Relaxed structures from a DFT study of interstitial H near the interface of amorphous Al2O3 on amorphous InGaZnO4

They can include metastable forms and reference structures, such as a clean host or a free molecule. Learned potentials proposed many of the starting structures, and made any amorphous part.

A periodic cell (Al52Ga20HIn20O158Zn20, charge +1), relaxed in r2SCAN:
271
Lattice="11 0 0 0 11 0 0 0 25.6374" pbc="T T T"
O 7.605 9.486 0.223
O 0.258 9.898 0.235
Ga 8.337 3.443 0.473
In 2.594 3.966 0.481
Zn 6.844 0.152 0.709
Zn 3.575 0.498 0.718
O 5.709 7.267 0.678
O 6.068 3.276 1.089
O 8.914 5.17 1.054
Ga 5.69 5.404 1.136
In 10.94 6.102 1.137
In 3.559 7.551 1.106
O 1.363 7.7 1.122
In 9.423 9.065 1.102
O 3.85 5.412 1.302
O 3.166 2.236 1.608
O 3.337 9.756 1.596
O 9.21 2.47 1.736
Zn 0.11 2.813 1.73
O 0.508 0.885 1.784
Zn 1.459 9.648 1.843
O 5.609 0.364 2.185
O 0.936 4.473 2.167
Ga 5.824 2.147 2.531
O 9.672 7.432 2.519
O 8.847 10.501 2.584
O 6.42 5.57 2.886
Zn 8.457 5.753 2.968
Ga 10.423 0.272 3.143
O 4.362 7.693 3.112
Ga 2.903 2.017 3.414
O 0.429 9.664 3.512
In 4.341 9.888 3.468
Zn 8.889 2.783 3.632
O 1.14 6.696 3.697
O 7.17 1.974 3.785
O 4.645 2.706 3.862
Ga 1.369 4.851 3.967
Ga 10.782 7.904 3.964
O 2.946 0.344 4.115
Zn 5.037 4.719 4.057
O 9.329 4.517 4.249
O 1.631 2.965 4.29
Zn 2.945 7.11 4.316
In 6.109 7.369 4.324
O 6.153 9.442 4.352
In 7.579 10.924 4.351
O 10.108 1.401 4.551
O 3.228 5.161 4.579
Zn 1.66 10.145 5.008
O 7.981 6.908 5.051
O 3.06 8.836 5.149
Ga 5.733 2.38 5.51
O 6.234 4.175 5.533
Zn 0.138 2.826 5.641
O 10.709 8.047 5.755
O 8.877 10.102 5.761
O 0.836 4.832 5.861
O 6.668 0.916 6.042
In 8.305 4.984 5.986
O 5.103 6.789 6.112
In 2.783 4.004 6.367
O 4.134 2.287 6.54
Zn 0.334 6.466 6.73
In 8.763 8.208 6.708
O 0.962 10.682 6.74
In 9.912 0.467 6.915
In 3.958 8.266 6.97
Zn 2.772 0.861 7.078
O 9.722 2.593 7.079
O 1.495 2.477 7.151
Zn 5.662 5.37 7.398
O 9.46 6.224 7.4
O 4.222 10.361 7.353
O 1.838 7.579 7.586
O 7.432 4.438 7.817
O 7.021 8.77 7.81
Ga 0.893 9.178 7.848
In 6.409 10.81 7.772
O 3.993 4.477 8
O 8.414 0.387 8.432
In 8.049 2.56 8.544
Ga 4.373 2.691 8.525
O 10.174 8.893 8.46
O 6.036 1.881 8.641
In 0.241 3.06 8.764
Zn 8.548 5.523 9.042
O 3.307 1.149 9.083
O 4.217 8.284 9.087
O 10.904 1.02 9.279
O 5.924 6.077 9.292
O 1.966 9.708 9.331
Ga 3.879 10.179 9.256
Zn 2.263 7.544 9.58
O 9.461 3.833 9.651
In 6.321 8.122 9.675
O 5.663 10.402 9.911
Zn 1.6 0.508 9.979
O 1.664 3.898 9.998
Ga 9.995 7.935 10.069
O 8.323 7.084 10.216
In 9.359 0.209 10.43
O 4.51 3.386 10.375
Ga 4.694 5.253 10.359
O 0.479 6.926 10.376
Zn 5.993 1.376 10.567
O 7.922 1.741 10.665
O 3.187 6.356 10.779
Ga 2.845 2.989 11.174
O 9.75 9.361 11.267
O 2.106 1.374 11.592
In 1.197 5.328 11.605
In 9.15 3.044 11.708
O 3.408 9.333 11.788
O 5.412 5.896 12.034
Zn 7.497 6.363 11.975
Ga 4.22 7.481 11.973
O 5.917 8.432 11.976
O 5.164 1.218 12.269
O 10.977 3.649 12.288
Zn 5.05 10.306 12.296
O 10.075 1.003 12.426
O 8.111 4.65 12.455
O 2.802 4.174 12.558
Ga 0.87 1.241 12.921
Ga 9.804 8.933 13.073
O 8.306 7.777 13.241
Ga 2.291 9.119 13.272
Zn 4.334 4.847 13.432
O 0.543 8.279 13.392
O 3.235 7.357 13.495
O 0.557 5.614 13.629
Ga 5.944 2.01 13.688
O 7.813 2.193 13.743
Ga 6.687 8.451 13.794
O 1.496 10.751 13.827
O 5.872 3.815 14.017
Al 0.046 3.994 14.087
Al 7.722 4.088 14.079
O 6.262 10.208 14.056
O 0.76 2.359 14.343
O 9.512 9.999 14.542
Al 0.639 6.993 14.627
In 9.317 1.111 14.78
O 9.402 3.818 14.857
O 7.437 5.601 15.057
O 3.08 9.248 15.08
O 5.714 7.621 15.229
O 4.106 5.699 15.324
Al 3.617 7.521 15.309
O 5.33 1.457 15.384
O 10.194 7.271 15.585
Al 1.899 10.457 15.573
O 1.956 6.777 15.735
Al 6.188 10.934 15.668
O 3.043 3.384 15.774
Al 5.797 5.723 15.836
O 0.663 4.251 15.99
Al 8.64 6.515 16.034
Al 9.811 9.015 16.019
Al 1.37 2.503 16.061
Al 2.438 5.044 16.055
O 7.835 0.322 16.216
O 2.218 0.989 16.287
O 8.17 8.277 16.329
Al 4.579 2.771 16.392
O 0.447 9.694 16.352
O 10.493 1.883 16.519
Al 9.776 3.586 16.676
O 5.711 4.126 16.777
O 5.52 9.761 16.792
Al 6.504 8.235 16.933
O 8.045 2.838 17.238
O 8.92 5.176 17.195
O 3.939 7.672 17.279
O 6.633 6.409 17.379
Al 7.254 4.36 17.616
O 2.721 10.182 17.724
Al 7.884 1.174 17.768
O 2.494 5.206 17.833
Al 4.172 9.318 17.837
O 4.268 1.952 17.913
O 1.523 2.596 18.036
Al 2.614 1.06 18.128
Al 0.976 9.602 18.065
Al 2.711 6.876 18.316
O 10.31 3.542 18.493
O 1.36 7.961 18.549
O 6.465 0.554 18.632
Al 10.863 1.806 18.621
O 10.182 9.116 18.562
Al 1.152 4.306 18.665
O 6.737 8.52 18.713
O 0.847 0.227 18.817
O 9.295 0.844 18.77
O 0.125 5.761 18.92
Al 9.452 5.069 19.213
Al 7.198 6.81 19.151
O 7.452 4.763 19.33
O 8.937 6.853 19.33
Al 10.689 7.462 19.274
Al 5.096 1.535 19.454
O 4.543 9.357 19.629
Al 9.473 10.326 19.65
Al 6.37 9.994 19.775
O 3.314 0.917 19.887
O 3.45 6.74 19.93
O 0.446 1.943 20.436
O 5.979 2.818 20.443
O 1.884 4.235 20.36
O 5.952 6.414 20.37
O 7.981 10.182 20.496
Al 0.969 0.227 20.699
Al 4.827 7.783 20.733
Al 6.154 4.636 20.766
O 2.046 9.768 20.838
O 5.56 0.372 20.868
O 9.751 4.726 20.945
Al 3.729 10.489 20.918
O 0.084 7.499 21.012
Al 2.944 5.485 21.056
O 10.436 10.411 21.081
Al 1.291 2.999 21.499
O 6.182 8.798 21.477
O 4.384 4.592 21.635
Al 6.602 1.668 21.785
Al 0.033 5.795 21.809
Al 1.646 8.183 21.765
O 3.588 8.238 22.003
Al 7.6 9.619 22.119
O 8.265 2.348 22.232
O 1.803 6.277 22.151
O 7.181 4.854 22.305
Al 8.882 4.191 22.404
O 1.012 0.499 22.524
O 2.694 2.497 22.561
O 0.381 3.952 22.65
O 3.85 10.937 22.725
Al 4.168 3.4 22.923
Al 10.618 10.266 22.86
O 7 0.11 22.994
O 9.083 9.117 22.966
O 5.626 2.398 23.119
O 9.756 5.951 23.095
Al 2.475 0.863 23.318
O 0.754 8.863 23.28
Al 6.581 5.895 23.592
O 4.989 6.444 23.61
Al 4.111 7.917 23.634
Al 9.3 7.511 23.729
Al 5.343 10.802 23.665
Al 8.71 1.696 23.833
O 7.565 7.291 24.098
O 10.014 0.533 24.18
O 9.299 3.492 24.243
O 5.335 9.13 24.238
Al 0.082 3.881 24.354
O 4.16 3.517 24.707
O 2.812 8.048 24.775
O 2.169 0.519 24.981
Al 5.674 2.495 24.998
Al 1.032 8.389 25.018
O 5.174 0.757 25.165
O 7.504 1.921 25.169
O 6.904 5.016 25.18
O 0.996 5.119 25.196
O 10.233 7.644 25.24
Al 6.549 8.271 25.189
O 0.586 2.547 25.389
Al 0.461 0.719 25.518
H 7.729 5.449 25.575

A periodic cell (Al52Ga20HIn20O158Zn20, charge +1), relaxed in r2SCAN:
271
Lattice="11 0 0 0 11 0 0 0 25.6374" pbc="T T T"
Ga 8.286 3.636 0.166
O 7.59 9.463 0.211
O 0.301 9.922 0.215
H 8.557 6.102 0.422
In 2.576 3.946 0.471
Zn 6.869 0.173 0.725
Zn 3.533 0.558 0.68
O 5.752 7.171 0.677
O 8.905 5.403 1
In 9.44 9.123 1.046
Ga 5.68 5.27 1.092
In 3.627 7.542 1.068
O 1.449 7.769 1.131
O 5.805 3.199 1.164
O 3.829 5.399 1.285
In 0.077 6.191 1.265
O 3.033 2.215 1.638
O 9.088 2.841 1.601
Zn 0.006 2.878 1.6
O 3.369 9.822 1.579
O 0.346 0.96 1.704
Zn 1.488 9.7 1.833
O 0.892 4.459 2.213
O 5.791 0.282 2.366
O 9.65 7.517 2.522
O 8.787 10.595 2.464
Ga 5.821 2.117 2.588
O 6.399 5.535 2.867
Ga 10.359 0.303 3.101
Zn 8.408 5.908 3.094
O 4.306 7.701 3.088
Ga 2.847 2.035 3.445
Zn 8.861 2.901 3.518
O 0.396 9.727 3.479
In 4.271 9.883 3.494
O 1.042 6.71 3.639
O 7.2 2.058 3.797
O 4.604 2.675 3.893
Zn 4.997 4.693 4.01
Ga 1.328 4.866 3.995
Ga 10.74 7.986 3.971
O 2.876 0.349 4.112
O 9.347 4.587 4.249
In 7.384 10.916 4.16
Zn 2.864 7.118 4.253
In 6.007 7.331 4.334
O 1.641 3.005 4.388
O 10.104 1.481 4.483
O 6.023 9.392 4.472
O 3.199 5.194 4.559
O 7.917 6.886 4.999
Zn 1.596 10.192 5.041
O 2.945 8.826 5.118
Ga 5.677 2.415 5.542
O 6.182 4.207 5.538
O 8.783 10.07 5.496
Zn 0.119 2.946 5.679
O 10.647 8.106 5.76
O 6.564 0.89 5.941
O 0.836 4.924 5.893
In 8.289 4.961 5.998
O 5.03 6.816 6.141
In 2.772 4.056 6.395
In 9.757 0.566 6.521
O 4.099 2.325 6.589
In 8.676 8.247 6.628
O 0.818 10.754 6.725
Zn 0.279 6.539 6.767
In 3.849 8.296 6.947
O 9.664 2.666 6.997
Zn 2.697 0.933 7.129
O 1.457 2.543 7.194
O 4.112 10.398 7.313
Zn 5.635 5.404 7.403
O 9.393 6.294 7.393
O 1.728 7.69 7.612
In 6.33 10.823 7.678
O 7.402 4.448 7.819
O 7.011 8.806 7.787
Ga 0.796 9.304 7.907
O 3.981 4.511 8.027
O 8.412 0.421 8.165
In 8.057 2.565 8.529
O 6.045 1.886 8.634
Ga 4.38 2.721 8.566
O 10.088 9.026 8.587
In 0.228 3.067 8.828
Zn 8.516 5.526 9.05
O 3.301 1.174 9.119
O 4.172 8.326 9.053
Ga 3.85 10.219 9.23
O 5.909 6.119 9.282
O 1.926 9.768 9.354
O 10.924 1.101 9.476
Zn 2.237 7.598 9.588
O 9.422 3.818 9.65
In 6.289 8.155 9.663
O 5.677 10.397 9.804
O 1.689 3.908 10.014
In 9.327 10.964 10.04
Zn 1.615 0.527 10.112
Ga 9.975 7.91 10.126
O 8.302 7.084 10.226
O 4.527 3.423 10.385
Ga 4.685 5.289 10.36
O 0.471 6.92 10.365
Zn 6.075 1.279 10.551
O 8.028 1.543 10.588
O 3.19 6.411 10.771
Ga 2.872 3.011 11.202
O 9.758 9.377 11.291
In 1.199 5.334 11.607
O 2.16 1.404 11.688
In 9.168 2.867 11.742
O 3.388 9.37 11.803
O 5.431 5.935 12.026
Zn 7.523 6.3 11.976
Ga 4.223 7.517 11.969
O 5.898 8.49 11.952
O 5.198 1.229 12.234
O 10.95 3.679 12.258
O 8.112 4.557 12.398
Zn 5 10.333 12.39
O 2.834 4.239 12.542
O 10.1 1.056 12.719
Ga 0.918 1.272 13.023
Ga 9.802 8.955 13.1
O 8.309 7.766 13.211
Ga 2.29 9.128 13.301
Zn 4.349 4.901 13.438
O 0.549 8.283 13.399
O 3.257 7.372 13.501
O 0.595 5.617 13.646
Ga 5.927 2.044 13.674
O 7.785 2.192 13.74
Ga 6.697 8.449 13.764
O 1.524 10.758 13.884
O 5.871 3.846 14.02
Al 0.058 4 14.051
Al 7.745 4.074 14.056
O 6.253 10.203 14.053
O 0.968 2.506 14.337
Al 0.66 6.999 14.64
O 9.498 9.95 14.596
In 9.311 1.081 14.771
O 9.435 3.806 14.839
O 7.473 5.595 15.036
O 3.127 9.258 15.091
O 5.745 7.625 15.219
O 4.133 5.715 15.338
Al 3.654 7.53 15.316
O 5.322 1.462 15.364
O 10.221 7.253 15.607
Al 1.947 10.457 15.617
O 1.985 6.796 15.743
Al 6.188 10.943 15.657
O 3.075 3.415 15.819
Al 5.833 5.71 15.824
Al 8.66 6.502 16.039
Al 1.413 2.529 16.077
O 0.671 4.273 16.092
Al 2.458 5.065 16.075
Al 9.843 8.99 16.067
O 7.828 0.326 16.212
O 2.252 1.004 16.303
Al 4.604 2.779 16.394
O 8.198 8.255 16.357
O 0.487 9.679 16.362
O 10.535 1.879 16.478
Al 9.828 3.587 16.664
O 5.751 4.119 16.773
O 5.547 9.77 16.796
Al 6.525 8.234 16.927
O 8.078 2.822 17.241
O 8.937 5.16 17.192
O 3.977 7.684 17.289
O 6.653 6.407 17.371
Al 7.289 4.34 17.617
O 2.747 10.181 17.72
Al 7.906 1.164 17.765
O 2.533 5.222 17.849
Al 4.207 9.329 17.845
O 4.301 1.947 17.91
Al 2.646 1.061 18.134
O 1.548 2.583 18.063
Al 1.005 9.593 18.071
Al 2.75 6.888 18.321
O 10.324 3.52 18.502
O 10.195 9.097 18.535
Al 10.89 1.796 18.631
Al 1.166 4.312 18.628
O 1.387 7.956 18.555
O 6.492 0.551 18.654
O 6.762 8.521 18.714
O 0.87 0.21 18.837
O 9.323 0.82 18.756
O 0.13 5.748 18.909
Al 7.225 6.806 19.137
Al 9.468 5.048 19.229
O 7.476 4.757 19.331
O 8.959 6.841 19.344
Al 10.711 7.445 19.265
Al 5.115 1.528 19.447
O 4.58 9.372 19.641
Al 9.495 10.302 19.637
Al 6.402 9.995 19.78
O 3.374 0.894 19.885
O 3.486 6.753 19.933
O 1.9 4.247 20.334
O 5.966 2.849 20.416
O 5.98 6.423 20.358
O 0.451 1.921 20.456
O 8.011 10.172 20.508
Al 0.97 0.206 20.719
Al 4.861 7.784 20.731
Al 6.171 4.664 20.771
O 5.618 0.387 20.91
O 2.075 9.769 20.854
Al 3.759 10.474 20.945
O 9.771 4.687 20.965
Al 2.969 5.484 21.041
O 0.132 7.487 20.989
O 10.448 10.36 21.079
Al 1.309 3.014 21.469
O 6.204 8.804 21.49
O 4.399 4.598 21.648
Al 6.571 1.742 21.738
Al 0.08 5.786 21.801
Al 1.681 8.166 21.759
O 3.633 8.253 21.999
O 1.856 6.29 22.144
Al 7.626 9.591 22.118
O 8.242 2.296 22.244
O 7.205 4.833 22.297
Al 8.876 4.12 22.398
O 1.004 0.451 22.546
O 2.708 2.441 22.473
O 0.484 3.998 22.645
O 3.886 10.928 22.759
Al 4.145 3.366 22.895
Al 10.632 10.213 22.858
O 9.072 9.052 22.986
O 7.106 0.096 23.091
O 5.605 2.363 23.115
O 9.872 5.988 23.093
Al 2.479 0.853 23.299
O 0.772 8.829 23.278
O 5.105 6.486 23.625
Al 4.179 7.926 23.619
Al 6.624 5.736 23.71
Al 5.374 10.838 23.728
Al 8.456 1.339 23.755
Al 9.349 7.471 23.77
O 9.95 0.454 24.155
O 9.295 3.673 24.184
O 5.405 9.133 24.24
Al 0.07 3.98 24.323
O 7.67 7.094 24.291
O 4.058 3.469 24.663
O 2.868 8.059 24.756
O 2.144 0.561 24.963
Al 5.685 2.623 25.023
Al 1.083 8.404 25.014
O 6.691 4.578 25.099
O 5.193 0.796 25.228
O 7.495 1.909 25.162
Al 6.578 8.196 25.189
O 0.54 2.582 25.305
O 0.985 5.157 25.264
O 10.286 7.654 25.282
Al 0.416 0.754 25.457

A periodic cell (Al52Ga20HIn20O158Zn20, charge -1), relaxed in r2SCAN:
271
Lattice="11 0 0 0 11 0 0 0 25.6374" pbc="T T T"
O 5.282 6.929 0.142
H 8.349 10.792 0.074
Ga 8.318 3.728 0.165
O 0.24 9.93 0.199
In 2.507 3.88 0.48
Zn 3.553 0.516 0.649
Zn 6.9 10.881 0.838
Ga 5.564 5.209 0.986
O 8.879 5.33 0.976
O 7.195 8.836 0.993
In 9.255 9.134 1.045
In 10.863 6.141 1.118
In 3.429 7.424 1.095
O 1.323 7.718 1.105
O 5.817 3.23 1.153
O 3.73 5.279 1.444
O 3.051 2.16 1.631
O 9.039 2.68 1.565
Zn 10.931 2.886 1.628
O 3.293 9.809 1.586
O 0.348 0.961 1.721
Zn 1.411 9.679 1.792
O 0.833 4.482 2.183
O 5.764 0.252 2.395
Ga 5.81 2.089 2.527
O 9.655 7.5 2.509
O 6.34 5.636 2.734
O 8.796 10.509 2.662
Zn 8.389 5.804 2.829
O 4.313 7.709 3.024
Ga 10.365 0.297 3.115
Ga 2.849 2.019 3.432
Zn 8.829 2.882 3.46
O 0.419 9.726 3.495
In 4.25 9.887 3.462
O 1.106 6.743 3.706
O 7.149 2.069 3.801
O 4.604 2.689 3.844
Zn 4.968 4.71 3.862
Ga 1.341 4.892 3.937
Ga 10.741 7.965 3.929
O 2.907 0.374 4.196
O 9.274 4.584 4.185
In 6.038 7.357 4.248
In 7.356 10.905 4.202
O 1.654 3.027 4.35
Zn 2.922 7.12 4.285
O 10.118 1.491 4.501
O 5.959 9.411 4.546
O 3.212 5.193 4.55
O 7.896 6.942 5.018
Zn 1.596 10.171 5.031
O 2.975 8.839 5.118
O 6.159 4.274 5.45
Ga 5.724 2.459 5.454
Zn 0.134 2.958 5.643
O 8.728 10.085 5.585
O 10.64 8.125 5.734
O 0.834 4.914 5.868
In 8.248 5.026 5.91
O 6.621 0.962 5.978
O 5.047 6.842 6.091
In 2.795 4.056 6.349
In 9.788 0.566 6.504
O 4.16 2.349 6.564
In 8.665 8.24 6.605
Zn 0.288 6.551 6.699
O 0.836 10.752 6.732
In 3.911 8.329 6.918
O 9.745 2.641 7.041
Zn 2.751 0.95 7.065
O 1.502 2.535 7.162
Zn 5.633 5.412 7.333
O 4.155 10.428 7.304
O 9.4 6.306 7.372
O 1.742 7.7 7.6
O 7.41 4.438 7.743
In 6.367 10.84 7.672
O 7.037 8.827 7.828
Ga 0.821 9.307 7.906
O 3.994 4.525 8.006
O 8.44 0.435 8.163
In 8.076 2.568 8.487
Ga 4.41 2.732 8.531
O 10.123 9.055 8.633
O 6.073 1.894 8.658
In 0.245 3.057 8.79
Zn 8.513 5.523 8.993
O 4.192 8.346 9.032
O 3.317 1.196 9.112
O 5.937 6.119 9.244
Ga 3.871 10.249 9.206
O 1.959 9.786 9.355
O 10.944 1.133 9.564
O 9.414 3.812 9.626
Zn 2.277 7.61 9.557
In 6.298 8.155 9.669
O 5.678 10.412 9.822
O 1.715 3.901 9.982
In 9.359 10.92 9.992
Zn 1.645 0.537 10.135
Ga 9.998 7.898 10.137
O 8.333 7.059 10.223
Ga 4.716 5.29 10.33
O 4.552 3.427 10.362
O 0.512 6.936 10.373
Zn 6.102 1.288 10.561
O 8.061 1.486 10.604
O 3.226 6.422 10.75
Ga 2.897 3.004 11.171
O 9.783 9.367 11.311
In 1.261 5.349 11.575
O 2.197 1.407 11.724
In 9.199 2.831 11.695
O 3.402 9.357 11.848
O 5.918 8.485 11.942
O 5.465 5.926 12.001
Zn 7.552 6.262 11.963
Ga 4.246 7.512 11.976
O 10.976 3.689 12.155
O 5.233 1.233 12.253
O 8.16 4.522 12.397
Zn 5.026 10.332 12.379
O 2.875 4.248 12.502
O 10.168 1.116 12.811
Ga 0.996 1.277 13.107
Ga 9.828 8.915 13.109
O 8.324 7.737 13.2
Ga 2.315 9.114 13.347
Zn 4.366 4.911 13.443
O 0.582 8.252 13.421
O 3.302 7.325 13.513
O 0.626 5.582 13.646
Ga 5.945 2.046 13.705
O 7.804 2.184 13.796
Ga 6.716 8.426 13.763
Al 0.039 3.972 13.906
O 5.897 3.853 14.005
O 6.277 10.185 14.045
O 1.561 10.751 13.954
Al 7.788 4.054 14.058
O 1.06 2.613 14.348
O 9.528 9.911 14.599
Al 0.685 6.954 14.656
In 9.324 1.045 14.806
O 9.511 3.833 14.827
O 7.499 5.568 15.029
O 3.15 9.215 15.105
O 5.769 7.597 15.21
Al 3.688 7.495 15.342
O 5.337 1.441 15.387
O 4.171 5.687 15.37
O 10.236 7.207 15.608
O 2.017 6.756 15.739
Al 1.996 10.416 15.709
Al 6.205 10.914 15.657
Al 5.871 5.657 15.838
O 3.106 3.409 15.888
Al 1.438 2.529 16.121
Al 8.671 6.465 16.061
Al 9.868 8.948 16.07
O 7.847 0.263 16.216
Al 2.519 5.065 16.165
O 2.276 1.001 16.321
O 10.574 1.864 16.425
O 0.738 4.264 16.383
O 8.218 8.224 16.352
O 0.505 9.625 16.395
Al 4.612 2.724 16.462
Al 9.878 3.562 16.673
O 5.781 4.064 16.788
O 5.553 9.738 16.769
Al 6.536 8.21 16.925
O 8.107 2.745 17.186
O 8.94 5.101 17.178
O 4.022 7.661 17.327
O 6.681 6.377 17.359
Al 7.33 4.247 17.619
O 2.746 10.131 17.664
Al 7.908 1.106 17.774
O 2.638 5.242 17.933
Al 4.24 9.322 17.872
O 4.296 1.882 17.967
O 1.557 2.533 18.118
Al 1.029 9.528 18.118
Al 2.638 1.015 18.187
O 10.288 3.453 18.523
Al 1.163 4.31 18.521
Al 2.875 6.886 18.468
O 1.44 7.888 18.59
O 10.227 9.04 18.562
O 6.498 0.509 18.652
O 9.345 0.758 18.733
Al 10.899 1.766 18.686
O 6.791 8.497 18.694
O 0.888 0.179 18.827
O 0.103 5.705 18.856
Al 7.226 6.797 19.124
O 7.517 4.643 19.323
Al 9.466 4.989 19.251
O 8.954 6.786 19.334
Al 10.721 7.382 19.262
Al 5.105 1.42 19.508
O 4.595 9.435 19.601
Al 9.487 10.248 19.643
Al 6.373 9.914 19.813
O 3.349 0.798 19.95
O 3.558 6.736 20.105
O 1.86 4.247 20.311
O 6.038 6.322 20.341
O 5.962 2.786 20.416
O 0.429 1.88 20.48
O 8.008 10.121 20.502
Al 0.981 0.168 20.711
Al 6.203 4.569 20.738
O 1.987 9.675 20.755
O 5.675 0.34 20.94
O 9.782 4.66 20.983
O 0.114 7.429 20.984
Al 3.708 10.266 20.992
Al 2.942 5.418 21.087
O 10.431 10.36 21.081
Al 4.981 7.496 21.195
Al 1.289 3.011 21.445
O 6.246 8.759 21.496
Al 6.597 1.694 21.75
O 4.376 4.506 21.651
Al 0.068 5.772 21.838
Al 1.639 8.153 21.758
O 3.615 8.486 22.023
Al 7.628 9.614 22.142
O 8.243 2.317 22.22
O 1.868 6.31 22.174
O 7.171 4.816 22.283
Al 8.847 4.141 22.415
O 1.056 0.367 22.513
O 2.659 2.414 22.467
O 0.539 4.035 22.639
O 3.905 10.935 22.791
Al 4.117 3.28 22.889
Al 10.622 10.224 22.859
O 5.094 6.717 22.972
O 9.056 9.078 23.027
O 7.141 0.127 23.1
O 5.549 2.255 23.103
O 9.798 6.006 23.07
Al 2.483 0.829 23.298
O 0.738 8.819 23.258
Al 6.486 5.806 23.6
Al 4.143 8.076 23.666
Al 8.49 1.427 23.781
Al 9.233 7.459 23.782
Al 5.408 10.936 23.752
O 10.021 0.553 24.084
O 9.351 3.674 24.148
O 7.513 7.166 24.188
Al 0.101 3.962 24.309
O 5.438 9.201 24.297
O 4.027 3.459 24.653
O 2.797 8.068 24.755
O 2.13 0.559 24.962
O 7.485 2.172 25.025
Al 5.726 2.669 25.003
O 6.499 4.637 24.968
Al 0.987 8.407 25
O 0.992 5.172 25.216
O 5.26 0.812 25.298
O 0.582 2.6 25.34
O 10.191 7.699 25.251
Al 6.459 8.099 25.286
Al 0.403 0.755 25.467
